Relaxed structures: I4/mmm BaO2(001) on Fm-3m PbSe(100)

5 cells of BaO2(001) on 4 of PbSe(100), with [2-10] along [011]; the film is strained by +2.5% and +2.5% in the plane and −0.8% along its normal. The learned potential PET-MAD placed the film on the substrate, for up to three pairs of terminations. DFT then relaxed up to 6 Å on each side of the interface, with the rest of the substrate held and the rest of the film rigid, and the same atoms of each slab alone.

The interface (30 Ba, 60 O, 32 Pb and 32 Se atoms), relaxed in r2SCAN+rVV10:
154
Lattice="8.6904 0 0 0 8.6904 0 0 0 56" pbc="T T F"
Se 4.343 4.338 6.732
Se 8.688 4.338 6.732
Se 4.343 8.683 6.732
Se 8.688 8.683 6.732
Pb 2.167 2.171 6.752
Pb 6.513 2.171 6.752
Pb 2.167 6.516 6.752
Pb 6.513 6.516 6.752
Pb 4.342 0 9.629
Pb 8.687 0 9.629
Se 2.168 2.169 9.637
Se 6.513 2.169 9.637
Pb 4.342 4.345 9.629
Pb 8.687 4.345 9.629
Se 2.168 6.514 9.637
Se 6.513 6.514 9.637
Se 0 0 12.838
Se 4.345 0 12.838
Pb 2.173 2.173 12.838
Pb 6.518 2.173 12.838
Se 0 4.345 12.838
Se 4.345 4.345 12.838
Pb 2.173 6.518 12.838
Pb 6.518 6.518 12.838
Pb 0 0 15.911
Pb 4.345 0 15.911
Se 2.173 2.173 15.911
Se 6.518 2.173 15.911
Pb 0 4.345 15.911
Pb 4.345 4.345 15.911
Se 2.173 6.518 15.911
Se 6.518 6.518 15.911
Se 0 0 18.983
Se 4.345 0 18.983
Pb 2.173 2.173 18.983
Pb 6.518 2.173 18.983
Se 0 4.345 18.983
Se 4.345 4.345 18.983
Pb 2.173 6.518 18.983
Pb 6.518 6.518 18.983
Pb 0 0 22.056
Pb 4.345 0 22.056
Se 2.173 2.173 22.056
Se 6.518 2.173 22.056
Pb 0 4.345 22.056
Pb 4.345 4.345 22.056
Se 2.173 6.518 22.056
Se 6.518 6.518 22.056
Se 4.325 0.003 25.2
Pb 2.17 2.171 25.219
Pb 6.505 2.178 25.213
Se 4.331 4.361 25.205
Se 8.688 4.353 25.217
Pb 2.17 6.52 25.172
Pb 6.507 6.524 25.219
Se 8.68 8.688 25.213
Pb 4.262 0.058 28.13
Se 6.489 2.189 28.078
Pb 0.118 4.272 28.118
Pb 4.414 4.439 28.129
Se 2.153 6.522 28.126
Pb 8.622 8.588 28.118
Se 2.161 2.175 28.159
Se 6.495 6.543 28.162
O 3.2 0.296 30.872
O 1.422 3.78 30.902
O 4.907 5.495 30.883
O 8.39 7.27 30.892
O 6.656 2.032 30.998
Ba 2.291 6.39 31.61
Ba 0.585 1.23 31.684
Ba 4.038 2.857 31.676
Ba 7.463 4.649 31.694
Ba 5.837 8.101 31.67
O 3.263 0.275 32.361
O 1.342 3.839 32.389
O 4.855 5.419 32.371
O 8.418 7.34 32.379
O 6.671 2.031 32.488
O 0.615 1.183 34.281
O 4.004 2.898 34.28
O 7.498 4.693 34.282
O 2.304 6.396 34.278
O 5.783 8.084 34.28
Ba 3.18 0.293 35.014
Ba 6.648 2.038 35.036
Ba 1.429 3.792 35.017
Ba 4.896 5.512 35.015
Ba 8.396 7.263 35.015
O 0.564 1.171 35.759
O 4.04 2.909 35.759
O 7.516 4.648 35.759
O 2.302 6.386 35.759
O 5.778 8.124 35.759
O 3.172 0.302 37.645
O 6.648 2.041 37.645
O 1.434 3.779 37.645
O 4.91 5.517 37.645
O 8.386 7.255 37.645
Ba 0.565 1.172 38.391
Ba 4.041 2.91 38.391
Ba 7.518 4.648 38.391
Ba 2.303 6.386 38.391
Ba 5.779 8.125 38.391
O 3.171 0.302 39.136
O 6.647 2.041 39.136
O 1.433 3.779 39.136
O 4.909 5.517 39.136
O 8.385 7.255 39.136
O 0.565 1.172 41.023
O 4.041 2.91 41.023
O 7.517 4.648 41.023
O 2.303 6.386 41.023
O 5.779 8.124 41.023
Ba 3.172 0.303 41.768
Ba 6.649 2.041 41.768
Ba 1.434 3.779 41.768
Ba 4.91 5.518 41.768
Ba 8.387 7.255 41.768
O 0.564 1.171 42.514
O 4.04 2.909 42.514
O 7.516 4.648 42.514
O 2.302 6.386 42.514
O 5.778 8.124 42.514
O 3.172 0.302 44.401
O 6.648 2.041 44.401
O 1.434 3.779 44.401
O 4.91 5.517 44.401
O 8.386 7.255 44.401
Ba 0.558 1.165 45.138
Ba 4.034 2.903 45.138
Ba 7.51 4.641 45.138
Ba 2.296 6.379 45.138
Ba 5.772 8.117 45.138
O 3.164 0.301 45.879
O 6.64 2.039 45.879
O 1.426 3.777 45.879
O 4.902 5.515 45.879
O 8.378 7.253 45.879
O 0.557 1.166 47.742
O 4.033 2.904 47.742
O 7.51 4.642 47.742
O 2.295 6.38 47.742
O 5.771 8.118 47.742
Ba 3.164 0.287 48.479
Ba 6.64 2.025 48.479
Ba 1.426 3.763 48.479
Ba 4.902 5.501 48.479
Ba 8.378 7.239 48.479
O 0.554 1.158 49.238
O 4.03 2.896 49.238
O 7.506 4.634 49.238
O 2.292 6.372 49.238
O 5.768 8.11 49.238

The strained slab of I4/mmm BaO2(001) alone (30 Ba and 60 O atoms), relaxed in r2SCAN+rVV10:
90
Lattice="8.6904 0 0 0 8.6904 0 0 0 32" pbc="T T F"
O 3.166 0.308 6.832
O 6.641 2.046 6.832
O 1.427 3.783 6.832
O 4.904 5.522 6.832
O 8.38 7.26 6.832
Ba 0.561 1.177 7.604
Ba 4.037 2.914 7.604
Ba 7.512 4.653 7.604
Ba 2.299 6.39 7.604
Ba 5.775 8.129 7.604
O 3.165 0.311 8.321
O 6.642 2.05 8.321
O 1.427 3.787 8.321
O 4.903 5.526 8.321
O 8.379 7.263 8.321
O 0.559 1.183 10.203
O 4.034 2.921 10.203
O 7.511 4.659 10.203
O 2.296 6.397 10.203
O 5.773 8.136 10.203
Ba 3.169 0.312 10.939
Ba 6.645 2.05 10.939
Ba 1.431 3.788 10.939
Ba 4.907 5.526 10.939
Ba 8.383 7.264 10.939
O 0.563 1.184 11.679
O 4.039 2.922 11.679
O 7.515 4.66 11.679
O 2.301 6.398 11.679
O 5.777 8.136 11.679
O 3.171 0.315 13.566
O 6.647 2.053 13.566
O 1.432 3.791 13.566
O 4.909 5.529 13.566
O 8.385 7.267 13.566
Ba 0.564 1.185 14.311
Ba 4.04 2.923 14.311
Ba 7.516 4.661 14.311
Ba 2.302 6.399 14.311
Ba 5.778 8.137 14.311
O 3.17 0.315 15.057
O 6.646 2.053 15.057
O 1.432 3.791 15.057
O 4.908 5.529 15.057
O 8.384 7.267 15.057
O 0.563 1.184 16.944
O 4.04 2.922 16.944
O 7.516 4.66 16.944
O 2.301 6.398 16.944
O 5.778 8.136 16.944
Ba 3.171 0.316 17.689
Ba 6.647 2.054 17.689
Ba 1.433 3.792 17.689
Ba 4.909 5.53 17.689
Ba 8.385 7.268 17.689
O 0.563 1.184 18.435
O 4.039 2.922 18.435
O 7.515 4.66 18.435
O 2.301 6.398 18.435
O 5.777 8.136 18.435
O 3.171 0.315 20.322
O 6.647 2.053 20.322
O 1.432 3.791 20.322
O 4.909 5.529 20.322
O 8.385 7.267 20.322
Ba 0.556 1.178 21.058
Ba 4.033 2.916 21.058
Ba 7.509 4.654 21.058
Ba 2.295 6.392 21.058
Ba 5.771 8.13 21.058
O 3.163 0.314 21.8
O 6.639 2.052 21.8
O 1.424 3.79 21.8
O 4.901 5.528 21.8
O 8.377 7.266 21.8
O 0.556 1.178 23.663
O 4.032 2.916 23.663
O 7.508 4.654 23.663
O 2.294 6.392 23.663
O 5.77 8.13 23.663
Ba 3.163 0.299 24.4
Ba 6.639 2.037 24.4
Ba 1.425 3.775 24.4
Ba 4.901 5.513 24.4
Ba 8.377 7.252 24.4
O 0.553 1.171 25.159
O 4.029 2.909 25.159
O 7.505 4.647 25.159
O 2.291 6.385 25.159
O 5.767 8.123 25.159
